Relaxed structures: amorphous SiO2/HfO2 with an oxide layer of 50% Nb and 50% Pa

Each slab has the added oxide between SiO2 below and HfO2 above. Learned potentials melted, quenched and relaxed it. DFT then relaxed only its middle, for up to 12 steps.

A slab (Hf24Nb4O116Pa4Si24), relaxed in r2SCAN:
172
Lattice="10.5 0 0 0 10.5 0 0 0 30" pbc="T T F"
O 4.976 3.59 5.403
O 7.311 4.863 5.454
O 5.118 6.359 5.463
O 6.064 8.851 5.515
O 5.819 0.955 5.604
O 8.28 0.032 5.735
O 8.697 2.614 5.709
O 0.345 1.408 5.781
O 3.318 1.573 5.881
Si 5.746 4.946 5.919
O 3.46 8.271 6.118
Si 6.719 10.214 6.139
Si 4.845 2.131 6.154
O 9.864 5.05 6.212
Si 5.002 7.804 6.192
Si 9.296 1.217 6.285
Si 8.514 4.124 6.266
Si 1.825 1.175 6.459
O 1.703 10.051 6.464
O 1.164 7.209 6.67
Si 2.095 8.552 6.944
Si 0.31 5.913 7.244
O 5.679 4.941 7.552
O 1.847 2.175 7.747
O 5.481 2.404 7.665
O 7.958 3.794 7.763
O 5.318 7.782 7.792
O 6.62 9.999 7.777
O 9.252 0.925 7.914
O 1.253 4.799 7.976
Si 6.4 3.652 8.236
O 9.771 6.56 8.269
O 2.117 8.838 8.543
Si 1.799 3.466 8.725
Si 5.643 9.071 8.726
O 8.858 8.914 8.943
O 4.357 10.012 9.044
O 0.131 2.924 9.335
Si 9.739 1.527 9.362
Si 9.034 7.328 9.45
O 6.637 3.864 9.814
Si 3.051 9.368 9.765
O 2.845 3.671 9.884
O 7.679 6.432 9.871
O 8.274 0.981 10.047
O 6.543 9.138 10.084
Si 8.047 9.848 10.114
O 0.204 0.579 10.248
O 2.573 0.086 10.672
Si 7.38 5.033 10.713
O 10.037 7.241 10.748
O 3.405 8.158 10.796
Si 1.324 0.776 11.387
Si 2.42 3.704 11.492
O 8.774 4.77 11.515
O 8.558 9.444 11.61
O 1.758 2.27 11.822
O 1.322 4.853 11.75
O 6.245 4.981 11.903
O 3.778 4.062 12.257
O 5.577 2.145 12.395
Pa 10.235 6.066 12.435
Si 3.623 8.187 12.429
Si 5.333 3.722 12.557
O 0.833 10.498 12.695
O 4.888 7.164 12.763
O 4.016 9.66 12.949
Si 8.14 9.043 13.115
O 8.063 7.381 13.22
O 2.282 7.55 13.162
O 6.742 9.658 13.582
Hf 5.233 0.576 13.713
O 5.662 4.24 14.081
O 9.381 9.475 14.117
Si 0.244 10.411 14.185
Pa 6.143 6.585 14.28
O 0.123 5.806 14.365
O 3.642 1.624 14.499
O 6.599 1.893 14.822
O 0.015 1.341 14.869
O 1.286 9.516 15.084
O 7.829 5.336 15.18
O 4.421 7.683 15.296
Pa 1.901 7.508 15.364
Nb 6.586 3.423 15.722
O 4.94 10.414 15.819
O 5.457 5.354 16.143
O 7.1 8.038 16.06
O 2.35 5.822 16.249
O 9.997 7.295 16.284
Nb 9.366 5.44 16.365
Pa 3.404 1.402 16.476
O 2.55 3.212 16.46
O 8.334 3.243 16.454
Hf 9.916 1.871 16.721
O 0.17 4.06 16.724
O 8.783 0.247 16.754
Hf 5.354 8.678 16.773
O 5.335 2.757 17.015
Hf 8.807 8.848 17.043
O 1.268 0.963 17.394
O 2.159 8.21 17.405
Si 4.988 5.664 17.644
Nb 1.851 4.489 17.771
O 4.807 7.188 18.005
O 8.882 5.676 18.084
O 3.784 4.743 18.277
O 4.944 9.7 18.503
O 6.17 5.01 18.56
O 10.153 8.904 18.648
O 7.575 9.058 18.634
O 3.643 1.705 18.79
O 9.888 2.02 18.786
O 0.907 5.966 18.762
Hf 5.028 3.151 19.128
O 1.71 3.287 19.111
Nb 1.493 7.992 19.148
O 6.836 2.209 19.244
Hf 6.556 0.258 19.297
Hf 1.404 1.239 19.367
O 2.288 9.78 19.661
O 2.876 7.376 20.144
Hf 9.741 5.609 20.166
Hf 4.156 8.968 20.317
Hf 9.019 8.958 20.349
Hf 8.845 2.4 20.428
O 8.08 4.352 20.36
Hf 6.573 5.754 20.41
O 8.182 7.06 20.378
O 8.123 0.312 20.521
O 0.146 7.523 20.736
O 5.343 0.144 20.808
O 0.169 0.53 20.787
O 10.423 3.834 20.823
O 5.399 4.083 20.823
O 5.501 7.477 20.789
O 4.086 5.66 22.447
O 9.334 5.665 22.447
O 4.084 9.176 22.445
O 9.332 9.175 22.443
O 4.084 2.167 22.452
O 9.335 2.163 22.452
O 6.609 2.162 22.641
O 1.356 5.662 22.644
O 6.608 5.658 22.648
O 1.357 9.167 22.641
O 6.606 9.162 22.644
O 1.359 2.165 22.651
Hf 0.241 0.415 22.936
Hf 5.49 0.412 22.933
Hf 0.243 3.912 22.939
Hf 5.491 3.909 22.938
Hf 0.244 7.415 22.931
Hf 5.496 7.41 22.934
Hf 2.827 2.163 24.038
Hf 8.074 2.159 24.034
Hf 2.829 5.662 24.03
Hf 8.079 5.659 24.033
Hf 2.828 9.167 24.028
Hf 8.079 9.164 24.03
O 4.117 0.415 24.407
O 9.366 0.412 24.408
O 4.119 3.914 24.411
O 9.366 3.914 24.407
O 4.12 7.416 24.4
O 9.371 7.416 24.4
O 1.675 0.412 24.462
O 6.923 0.412 24.459
O 1.678 3.916 24.465
O 6.927 3.908 24.463
O 1.682 7.415 24.453
O 6.932 7.41 24.459

A slab (Hf24Nb4O116Pa4Si24), relaxed in r2SCAN:
172
Lattice="10.5 0 0 0 10.5 0 0 0 31" pbc="T T F"
O 4.485 0.013 5.336
O 4.401 7.62 5.398
O 4.502 2.638 5.882
Si 3.951 9.093 5.934
O 2.312 8.982 5.976
O 3.802 5.15 6.078
Si 5.057 1.201 6.333
O 6.688 1.162 6.497
O 2.048 3.235 6.71
Si 3.596 3.694 6.726
Si 4.222 6.594 6.679
O 0.42 6.954 7.112
Si 1.615 8.083 7.185
O 10.227 4.294 7.335
O 8.996 0.065 7.384
O 5.656 6.439 7.421
O 4.698 9.013 7.398
O 8.428 6.353 7.611
O 2.917 7.122 7.594
Si 7.608 0.792 7.814
O 4.47 0.941 7.85
Si 0.862 3.185 7.81
Si 9.959 5.845 7.851
O 0.477 1.61 7.993
O 0.916 9.347 7.986
Si 10.395 0.1 8.247
O 4.059 3.789 8.274
Si 6.963 6.134 8.313
Si 5.059 10.08 8.546
O 6.933 4.547 8.604
O 8.03 2.126 8.685
O 6.671 10.283 8.712
O 1.39 3.783 9.237
O 10.169 5.796 9.441
Si 7.172 3.202 9.5
O 6.87 6.996 9.678
O 10.121 0.078 9.833
O 5.726 2.547 9.835
Si 4.32 3.363 9.814
O 4.567 9.649 9.983
Si 0.837 4.987 10.208
O 3.179 2.428 10.505
O 2.026 6.053 10.454
O 0.856 8.387 10.642
O 8.716 8.611 10.611
O 4.612 4.62 10.816
O 8.048 3.265 10.875
Si 10.098 9.371 10.902
Si 7.621 7.516 11.016
O 2.543 0.035 11.243
Si 1.866 7.388 11.4
Si 3.846 9.608 11.411
O 0.058 4.572 11.634
Si 2.434 1.584 11.672
O 8.458 6.279 11.659
O 3.321 8.098 11.662
O 0.922 1.791 12.132
O 6.59 8.1 12.099
Si 8.003 2.65 12.401
Si 4.352 4.724 12.429
Si 9.231 5.161 12.447
O 10.14 9.974 12.389
O 6.753 1.667 12.569
O 2.733 4.51 12.559
O 4.76 10.114 12.676
O 1.234 6.904 12.767
Si 10.489 0.869 13.147
O 3.25 1.742 13.053
O 9.192 1.836 13.084
O 8.077 4.153 13.11
O 4.761 6.138 13.059
O 5.093 3.537 13.264
Nb 5.064 1.598 13.459
Nb 1.469 5.186 13.779
O 9.903 5.547 13.889
Pa 5.512 7.928 13.945
O 7.028 6.696 14.528
O 0.504 0.455 14.622
O 1.516 3.612 14.796
O 2.541 6.154 14.868
O 5.048 1.324 15.226
O 3.672 8.646 15.234
Hf 8.238 5.323 15.315
O 6.101 9.385 15.458
O 8.903 3.476 15.558
O 7.75 1.153 15.877
O 2.742 1.142 16.395
O 0.526 8.338 16.399
Hf 4.307 10.243 16.407
Hf 0.989 0.001 16.593
Hf 2.168 3.112 16.628
O 9.557 6.071 16.561
O 8.296 8.282 16.577
O 6.838 4.914 16.742
O 4.522 6.455 16.72
Pa 2.588 7.252 16.712
O 0.411 2.048 16.828
Nb 8.991 2.186 16.832
O 1.398 5.122 16.907
Si 9.666 7.625 17.007
Hf 7.437 10.022 17.002
O 9.536 0.036 17.28
O 2.731 9.31 17.482
O 3.979 3.766 17.6
Nb 5.372 5.1 17.817
O 5.615 10.195 17.925
O 7.941 1.415 18.439
O 9.123 3.639 18.369
O 1.719 3.332 18.648
O 9.93 7.422 18.618
Pa 0.396 5.075 18.73
O 0.952 0.074 18.833
O 2.256 6.498 18.779
O 7.854 9.376 19.128
O 6.012 3.8 19.238
O 3.667 1.046 19.344
O 5.309 6.345 19.28
Hf 9.563 0.279 19.442
Hf 3.517 2.959 19.73
O 4.186 8.673 19.691
Hf 7.808 2.903 19.849
Hf 2.499 10.012 20.027
O 7.881 5.866 20.064
Hf 8.633 7.718 20.215
Pa 5.87 9.87 20.386
Hf 3.39 6.987 20.483
O 6.726 1.256 20.68
O 9.603 1.947 20.654
O 0.279 5.33 20.718
O 3.979 4.911 20.842
O 9.733 9.489 20.894
Hf 6.172 5.311 20.967
O 1.87 8.243 20.972
O 1.967 3.141 21.113
O 7.028 8.224 21.399
O 4.456 2.461 21.5
O 1.633 0.452 21.586
O 7.093 3.643 21.558
O 4.218 10.233 21.681
O 9.558 7.282 21.978
Hf 0.571 2.133 22.233
O 4.106 7.249 22.309
Hf 3.304 3.825 22.638
Hf 6.054 2.029 22.695
Hf 0.142 9.118 22.744
Hf 0.242 5.691 22.792
O 6.614 5.955 22.81
O 6.796 0.064 22.922
O 2.252 5.435 23.067
Hf 3.155 0.344 23.302
O 10.345 3.768 23.348
O 10.303 0.6 23.444
Hf 8.017 7.387 23.383
O 2.403 2.272 23.474
O 7.825 2.475 23.639
O 5.037 3.896 23.576
O 1.869 9.399 23.605
O 0.783 7.31 23.853
Hf 2.874 7.467 23.857
O 8.959 9.066 24
O 4.871 1.086 24.125
O 9.081 5.809 24.089
Hf 5.911 9.651 24.539
Hf 8.593 0.725 24.56
Hf 5.678 5.609 24.599
O 3.991 9.2 24.557
O 6.476 7.679 24.709
Hf 8.717 3.851 24.774
O 3.924 6.34 25.101
O 7.063 4.61 25.573
O 7.151 0.032 25.729
O 9.316 2.196 25.678

A slab (Hf24Nb4O116Pa4Si24), relaxed in r2SCAN:
172
Lattice="10.5 0 0 0 10.5 0 0 0 30" pbc="T T F"
O 0.985 2.749 5.227
O 1.237 5.369 5.354
O 4.037 5.784 5.425
O 2.121 0.061 5.601
O 10.129 0.573 5.602
O 2.299 7.861 5.579
O 9.185 4.072 5.809
Si 1.067 1.28 5.936
Si 0.334 4.105 5.924
O 6.572 4.59 5.912
Si 2.515 6.272 5.902
O 8.583 8.67 5.906
O 7.373 2.01 5.989
O 6.233 7.219 5.973
Si 5.492 5.781 6.239
Si 7.741 3.559 6.44
O 6.373 9.893 6.446
Si 1.964 9.177 6.476
Si 9.562 9.841 6.514
Si 7.108 8.425 6.605
Si 7.122 0.737 7.004
O 0.416 9.106 7.026
O 8.574 0.166 7.531
O 1.441 1.63 7.505
O 0.587 4.054 7.525
O 2.531 6.176 7.519
O 5.068 5.57 7.799
O 2.905 9.26 7.802
O 7.752 3.458 8.096
O 3.155 3.699 8.069
Si 1.657 3.068 8.241
O 7.347 8.009 8.165
O 6.284 1.317 8.26
Si 3.575 5.255 8.353
Si 7.037 2.468 9.176
Si 2.602 9.529 9.351
Si 7.974 8.102 9.647
O 1.09 8.986 9.561
O 1.311 2.802 9.808
O 8.91 9.43 9.762
O 2.637 0.573 9.878
O 3.314 5.527 9.928
O 5.935 3.245 10.073
O 8.991 6.894 10.066
O 8.191 1.841 10.167
O 3.664 8.683 10.214
Si 10.36 9.519 10.437
Si 1.532 1.451 10.681
O 6.783 8.17 10.739
O 0.196 0.53 10.886
O 0.872 6.158 10.898
Si 2.405 5.769 11.258
Si 10.011 6.886 11.356
Si 5.675 3.16 11.696
O 10.341 8.496 11.72
Si 8.238 2.253 11.753
O 8.623 3.82 11.847
Si 3.539 8.491 11.825
O 4.182 2.654 11.957
O 3.078 6.97 12.107
O 1.835 1.848 12.229
O 6.696 2.015 12.244
O 2.335 4.481 12.212
Si 6.478 8.296 12.323
O 2.446 9.558 12.362
O 5.984 4.538 12.451
O 4.96 8.775 12.519
O 9.285 6.37 12.676
Si 2.844 3.049 12.75
O 9.14 1.518 12.913
O 7.544 9.226 13.136
Hf 7.777 5.026 13.187
O 6.787 6.948 13.193
Pa 1.024 10.01 13.868
O 0.3 2.961 14.34
O 2.957 3.055 14.349
Si 9.305 2.326 14.358
Nb 8.241 7.95 14.442
O 9.946 8.644 14.485
O 8.222 3.53 14.59
O 2.23 8.344 14.681
O 8.283 6.075 15.017
O 1.538 0.554 15.333
O 9.278 1.18 15.498
Pa 1.579 3.528 15.937
O 2.853 5.444 15.961
O 7.42 8.465 16.023
Nb 2.572 7.348 16.183
O 10.295 4.556 16.384
O 6.304 4.824 16.54
Nb 8.293 4.838 16.613
O 4.393 7.253 16.878
O 0.864 7.097 17
O 9.799 9.245 17.197
Hf 9.653 0.815 17.416
O 0.7 2.281 17.548
Hf 4.63 5.232 17.467
O 8.185 3.154 17.559
O 3.486 3.442 17.551
O 2.599 8.812 17.557
O 8.284 6.148 17.89
O 7.872 0.127 17.992
Pa 7.733 8.544 18.151
Nb 0.686 8.429 18.367
O 5.723 9.187 18.735
O 3.058 6.086 18.78
O 5.691 6.632 18.932
Hf 3.992 7.976 18.965
O 5.81 1.545 19.056
O 0.365 10.328 19.08
O 2.486 1.245 19.346
Hf 4.009 2.55 19.325
O 9.75 7.592 19.308
O 9.378 1.837 19.378
Hf 7.478 2.754 19.369
O 5.452 4.09 19.383
Hf 0.863 2.662 19.55
O 0.232 4.567 19.789
O 2.011 8.27 19.84
O 2.613 3.719 20.301
O 7.863 9.43 20.306
O 7.833 4.414 20.403
Hf 6.035 5.643 20.628
Hf 2.268 5.664 20.603
Hf 9.388 5.91 20.552
O 4.034 9.399 20.621
Pa 5.863 10.497 20.584
Hf 9.477 0.138 20.761
Hf 2.067 10.236 20.765
O 7.566 1.463 21.117
O 4.128 6.539 21.119
O 7.592 6.826 21.142
O 4.346 1.534 21.188
O 0.637 1.55 21.215
O 0.618 6.594 21.285
O 0.407 9.472 21.439
O 2.359 0.33 22.826
O 5.868 0.333 22.824
O 9.369 0.333 22.82
O 2.357 5.582 22.828
O 5.866 5.587 22.824
O 9.363 5.586 22.831
O 2.361 2.854 23.026
O 5.864 2.858 23.016
O 9.362 2.86 23.018
O 2.371 8.107 23.023
O 5.871 8.11 23.015
O 9.374 8.108 23.023
Hf 0.61 1.74 23.309
Hf 4.114 1.742 23.312
Hf 7.615 1.742 23.305
Hf 0.62 6.99 23.317
Hf 4.12 6.993 23.31
Hf 7.62 6.993 23.311
Hf 2.362 4.325 24.412
Hf 5.865 4.327 24.405
Hf 9.363 4.326 24.411
Hf 2.372 9.575 24.412
Hf 5.873 9.575 24.407
Hf 9.373 9.578 24.407
O 0.615 0.364 24.781
O 4.117 0.366 24.78
O 7.624 0.366 24.775
O 0.608 3.173 24.838
O 4.116 3.177 24.837
O 7.612 3.176 24.834
O 0.614 5.615 24.788
O 4.113 5.617 24.778
O 7.611 5.619 24.783
O 0.625 8.423 24.844
O 4.126 8.425 24.838
O 7.62 8.426 24.836

A slab (Hf24Nb4O116Pa4Si24), relaxed in r2SCAN:
172
Lattice="10.5 0 0 0 10.5 0 0 0 30" pbc="T T F"
O 5.09 1.649 5.405
O 2.459 2.173 5.42
O 3.092 10.142 5.387
O 7.808 2.2 5.67
O 2.63 7.328 5.694
Si 3.602 1.123 5.89
O 6.095 4.151 5.931
O 10.441 2.784 5.985
O 9.418 0.23 6.148
Si 6.279 2.517 6.122
O 2.141 4.635 6.078
O 0.182 6.115 6.14
Si 3.26 8.761 6.238
Si 1.507 3.139 6.317
Si 9.194 1.832 6.446
Si 1.749 6.162 6.47
O 4.846 8.746 6.461
O 8.343 5.433 6.577
O 9.32 8.074 6.705
Si 6.777 5.261 6.922
O 6.265 6.781 6.877
O 7.219 9.412 7
Si 9.443 6.507 7.076
Si 8.832 9.543 7.101
Si 6.088 8.315 7.367
O 3.617 1.126 7.521
O 6.202 2.205 7.721
O 2.619 8.9 7.715
O 1.699 2.822 7.912
O 8.988 1.961 8.071
O 1.749 6.509 8.078
O 6.53 4.688 8.422
Si 3.077 2.262 8.548
O 4.138 3.494 8.648
O 9.324 9.931 8.599
O 9.465 6.393 8.708
Si 5.746 3.326 8.799
Si 2.61 7.685 8.79
O 5.972 8.357 9
O 3.969 6.852 9.104
Si 8.819 0.812 9.271
O 7.239 0.565 9.661
O 2.813 1.704 10.024
O 1.788 8.303 10.069
O 6.373 2.907 10.223
Si 5.146 7.545 10.239
Si 9.468 6.231 10.272
O 9.543 1.067 10.728
Si 6.487 1.406 10.805
O 8.53 5.031 10.84
O 8.874 7.642 10.819
O 0.403 5.978 11.036
O 5.263 6.048 11.024
O 4.088 8.644 11.13
O 4.966 1.065 11.274
Si 3.68 2.13 11.315
O 4.083 3.675 11.306
O 6.269 8.196 11.519
Si 2.509 8.633 11.462
Si 4.925 4.847 12.036
O 7.355 1.196 12.155
Si 9.007 1.38 12.266
O 1.987 9.933 12.253
Si 8.768 7.729 12.416
O 9.219 2.974 12.487
Si 0.864 6.502 12.499
O 2.296 7.352 12.473
O 2.784 1.91 12.612
O 6.322 4.119 12.573
Nb 8.111 4.503 12.636
O 8.057 6.415 13.038
O 10.312 7.667 12.973
O 8.135 9.065 13.024
Pa 5.726 9.201 13.173
Si 2.628 0.484 13.328
O 4.189 5.24 13.387
O 9.538 0.596 13.578
O 1.266 5.448 13.601
O 4.106 10.452 13.684
Hf 2.967 6.293 14.49
O 4.208 7.93 14.505
O 1.726 0.792 14.614
O 8.491 4.487 14.576
O 6.806 0.279 14.666
O 6.691 8.23 14.898
Pa 8.759 9.66 15.122
O 9.167 7.54 15.664
Nb 8.505 5.799 15.9
O 1.702 6.347 16.082
O 4.241 5.915 16.226
O 5.485 2.665 16.333
Nb 6.247 0.989 16.398
Nb 1.166 1.073 16.39
O 8.048 1.751 16.448
O 0.054 10.089 16.384
Pa 5.36 7.874 16.484
O 5.038 9.987 16.541
O 6.751 5.855 16.597
O 0.249 2.584 16.879
O 7.704 9.718 16.952
O 2.849 1.2 17.2
O 9.327 4.861 17.222
O 3.272 3.976 17.307
Hf 5.239 4.348 17.492
O 3.485 8.047 17.577
Hf 2.585 6.038 17.715
Hf 8.913 2.857 17.786
O 7.133 3.937 18.445
O 6.28 0.877 18.484
O 1.054 0.749 18.697
O 6.396 8.181 18.653
Hf 2.723 2.636 18.767
O 1.231 7.752 18.783
O 1.633 4.527 18.874
O 4.621 5.963 18.857
Pa 2.586 9.536 18.94
O 8.894 1.091 19.011
Hf 7.64 9.876 19.008
O 4.617 3.037 19.224
O 3.548 0.812 19.789
O 9.36 3.397 19.818
Hf 5.336 7.364 20.086
O 9.296 9.328 20.066
O 9.381 5.972 20.202
O 3.792 8.596 20.239
Hf 10.421 0.771 20.3
Hf 5.444 1.321 20.264
Hf 7.673 4.456 20.262
Hf 0.438 4.526 20.399
Hf 10.493 7.679 20.369
O 1.306 2.583 20.696
O 6.525 10.007 20.714
O 1.229 9.662 20.776
O 6.794 2.738 20.9
O 6.725 6.137 20.858
O 1.386 6.253 20.931
O 0.129 0.946 22.476
O 5.378 0.941 22.488
O 0.124 4.441 22.476
O 5.374 4.435 22.49
O 0.126 7.943 22.478
O 5.375 7.931 22.489
O 2.658 0.94 22.672
O 7.907 0.938 22.681
O 2.654 4.444 22.674
O 7.901 4.436 22.689
O 2.656 7.943 22.674
O 7.904 7.938 22.684
Hf 1.54 2.692 22.955
Hf 6.79 2.686 22.976
Hf 1.54 6.193 22.958
Hf 6.79 6.187 22.976
Hf 1.541 9.692 22.958
Hf 6.793 9.688 22.972
Hf 4.124 0.939 24.069
Hf 9.382 0.939 24.067
Hf 4.123 4.44 24.07
Hf 9.381 4.437 24.068
Hf 4.123 7.939 24.07
Hf 9.38 7.939 24.068
O 0.177 2.692 24.433
O 5.42 2.686 24.448
O 0.176 6.19 24.434
O 5.42 6.184 24.449
O 0.175 9.694 24.433
O 5.419 9.688 24.439
O 2.977 2.691 24.485
O 8.234 2.686 24.501
O 2.977 6.193 24.489
O 8.235 6.19 24.498
O 2.976 9.691 24.492
O 8.233 9.69 24.498

A slab (Hf24Nb4O116Pa4Si24), relaxed in r2SCAN:
172
Lattice="10.5 0 0 0 10.5 0 0 0 30" pbc="T T F"
O 4.387 8.602 5.303
O 2.157 7.042 5.443
O 7.006 9.18 5.468
O 1.742 9.541 5.521
O 4.971 0.527 5.713
O 9.665 8.575 5.731
Si 2.89 8.423 5.879
Si 5.517 9.542 6.02
O 10.315 5.756 6.123
O 5.868 2.868 6.158
O 2.182 4.626 6.183
O 7.888 6.806 6.227
O 10.125 0.453 6.251
O 8.047 4.34 6.327
Si 8.16 8.385 6.302
Si 0.329 9.527 6.341
Si 1.388 6 6.42
O 3.144 2.26 6.466
Si 4.702 1.822 6.624
O 0.4 2.81 6.641
Si 8.85 5.644 6.791
Si 1.938 3.24 6.946
Si 7.188 3.207 7.049
Si 9.874 1.693 7.223
O 8.286 2.009 7.205
O 3.113 8.473 7.496
O 5.635 9.435 7.633
O 8.072 8.752 7.896
O 0.643 9.047 7.878
O 1.496 6.551 7.952
O 4.987 1.571 8.217
O 8.966 5.626 8.415
Si 1.843 8.073 8.42
O 1.97 3.516 8.53
O 6.578 3.609 8.519
O 10.328 1.296 8.707
Si 6.776 9.222 8.76
Si 5.492 2.705 9.308
O 7.167 0.039 9.583
O 4.18 3.431 9.884
O 6.27 8.14 9.858
Si 2.583 3.275 9.979
Si 8.661 5.367 9.967
O 2.125 8.117 10.008
Si 0.484 1.146 10.17
O 8.826 3.798 10.345
O 1.962 1.823 10.379
O 7.177 5.804 10.442
O 0.665 10.109 10.506
O 6.261 2.174 10.624
Si 6.462 0.613 10.914
O 9.69 6.21 10.889
O 2.091 4.362 11.059
Si 6.606 7.159 11.108
O 4.966 10.482 11.104
Si 1.533 8.998 11.248
O 9.966 1.694 11.294
Si 9.261 3.065 11.714
O 5.236 6.721 11.926
O 7.338 0.29 12.22
O 7.642 7.833 12.181
O 0.522 8.249 12.243
O 2.732 9.625 12.166
O 10.363 4.028 12.465
Si 1.487 4.306 12.55
Si 4.211 10.138 12.486
O 8.189 2.85 12.888
Pa 9.816 6.672 12.945
O 5.093 8.912 13.197
O 1.412 5.739 13.261
O 2.172 3.147 13.442
Si 4.895 7.267 13.413
O 4.463 0.793 13.577
Pa 7.288 9.592 13.94
O 8.516 5.363 14.109
O 3.48 7.094 14.09
O 6.05 6.846 14.466
O 8.43 7.868 14.645
O 0.283 7.268 14.807
O 0.081 2.236 14.926
O 6.926 1.448 15.027
Pa 8.586 3.164 14.975
O 4.778 3.394 14.959
O 8.953 10.297 15.146
Nb 4.905 1.724 15.265
Nb 1.793 2.855 15.317
Hf 2.107 6.612 15.409
O 2.16 4.665 15.666
Nb 7.408 6.242 15.671
O 2.978 1.515 15.812
O 6.365 9.542 15.774
O 7.133 4.439 15.966
Hf 9.811 8.646 16.044
O 9.862 4.459 16.145
O 1.207 8.402 16.741
Hf 7.406 0.399 16.938
O 8.819 7.004 16.957
O 8.529 2.106 17.107
O 3.329 6.909 17.087
O 5.497 1.399 17.193
O 6.264 6.619 17.216
O 1.159 3.052 17.441
Si 0.198 4.412 17.51
O 8.766 9.541 17.6
O 0.879 5.823 17.829
Hf 1.629 7.557 18.549
Pa 4.797 7.306 18.55
O 9.738 3.967 18.756
Hf 8.411 7.783 18.809
O 6.572 8.729 18.835
O 3.284 8.874 18.786
O 3.262 1.033 18.91
O 6.793 3.442 18.868
O 3.527 3.497 18.854
O 7.28 0.868 19.108
Hf 5.063 2.161 19.067
Nb 8.609 2.47 19.084
O 10.354 8.289 19.176
Hf 1.716 2.218 19.283
O 10.057 1.207 19.417
O 2.867 6.393 19.674
O 8.007 6.215 19.91
O 5.254 5.779 20.002
Hf 3.307 10.07 20.426
O 5.083 0.743 20.543
Hf 3.452 4.687 20.461
Hf 6.909 4.698 20.459
Hf 6.609 9.926 20.476
Hf 10.49 9.901 20.488
O 1.586 0.69 20.686
O 1.79 3.47 20.812
O 8.524 9.095 20.761
O 8.357 3.165 20.882
O 5.113 3.417 20.925
O 1.635 8.705 20.868
O 5.005 8.683 20.89
O 3.328 4.618 22.562
O 6.83 4.614 22.561
O 10.327 4.617 22.56
O 3.334 9.863 22.557
O 6.829 9.867 22.559
O 10.335 9.868 22.556
O 3.331 2.09 22.748
O 6.833 7.337 22.749
O 6.826 2.089 22.752
O 10.328 2.092 22.754
O 3.329 7.338 22.758
O 10.325 7.341 22.755
Hf 1.579 3.207 23.04
Hf 5.077 3.209 23.043
Hf 8.577 3.207 23.043
Hf 1.578 8.454 23.04
Hf 5.081 8.455 23.041
Hf 8.578 8.457 23.04
Hf 3.331 0.619 24.139
Hf 6.827 0.621 24.143
Hf 10.33 0.619 24.141
Hf 3.325 5.869 24.148
Hf 6.829 5.871 24.144
Hf 10.324 5.869 24.146
O 1.576 4.573 24.516
O 5.075 4.577 24.517
O 8.576 4.577 24.516
O 1.583 9.823 24.512
O 5.082 9.826 24.514
O 8.582 9.83 24.508
O 1.583 1.765 24.564
O 5.076 1.77 24.57
O 8.576 1.77 24.57
O 1.572 7.016 24.57
O 5.081 7.018 24.568
O 8.574 7.021 24.575
